Relaxed crystal structures

LiAgS (Cmme), relaxed in r2SCAN:
{"group": "Cmme", "cell": {"a": 6.317, "b": 5.965, "c": 6.062}, "sites": [["Li", "4b", 0.25, 0, 0.5], ["Ag", "4c", 0, 0, 0], ["S", "4g", 0, 0.25, 0.3094]]}

LiAgS (P4/nmm), relaxed in r2SCAN:
{"group": "P4/nmm", "origin": 2, "cell": {"a": 4.176, "c": 5.995}, "sites": [["Li", "2b", 0.75, 0.25, 0.5], ["Ag", "2a", 0.75, 0.25, 0], ["S", "2c", 0.25, 0.25, 0.7164]]}

LiPdS (Cmme), relaxed in r2SCAN:
{"group": "Cmme", "cell": {"a": 5.674, "b": 5.739, "c": 6.17}, "sites": [["Li", "4b", 0.25, 0, 0.5], ["Pd", "4c", 0, 0, 0], ["S", "4g", 0, 0.25, 0.2923]]}

LiPdS (P4/nmm), relaxed in r2SCAN:
{"group": "P4/nmm", "origin": 2, "cell": {"a": 4.045, "c": 5.786}, "sites": [["Li", "2b", 0.75, 0.25, 0.5], ["Pd", "2a", 0.75, 0.25, 0], ["S", "2c", 0.25, 0.25, 0.7321]]}

LiPdS (P4/nmm), relaxed in r2SCAN:
{"group": "P4/nmm", "origin": 2, "cell": {"a": 3.873, "c": 6.242}, "sites": [["Li", "2c", 0.25, 0.25, 0.3404], ["Pd", "2a", 0.75, 0.25, 0], ["S", "2c", 0.25, 0.25, 0.7313]]}

LiAgS (Cmme), relaxed in r2SCAN:
{"group": "Cmme", "cell": {"a": 6.065, "b": 5.922, "c": 12.099}, "sites": [["Li", "8l", 0.25, 0, 0.2548], ["Ag", "4c", 0, 0, 0], ["Ag", "4b", 0.25, 0, 0.5], ["S", "4g", 0, 0.25, 0.1564], ["S", "4g", 0, 0.25, 0.638]]}

LiAgS (P42/ncm), relaxed in r2SCAN:
{"group": "P4_2/ncm", "origin": 2, "cell": {"a": 4.327, "c": 12.079}, "sites": [["Li", "4b", 0.75, 0.25, 0.75], ["Ag", "4d", 0, 0, 0], ["S", "4e", 0.25, 0.25, 0.1532]]}

LiAgS (P42/ncm), relaxed in PBEsol:
{"group": "P4_2/ncm", "origin": 2, "cell": {"a": 4.319, "c": 11.76}, "sites": [["Li", "4b", 0.75, 0.25, 0.75], ["Ag", "4d", 0, 0, 0], ["S", "4e", 0.25, 0.25, 0.1537]]}

LiAgS (Cmme), relaxed in PBEsol:
{"group": "Cmme", "cell": {"a": 6.031, "b": 5.877, "c": 11.848}, "sites": [["Li", "8l", 0.25, 0, 0.2552], ["Ag", "4c", 0, 0, 0], ["Ag", "4b", 0.25, 0, 0.5], ["S", "4g", 0, 0.25, 0.1569], ["S", "4g", 0, 0.25, 0.636]]}
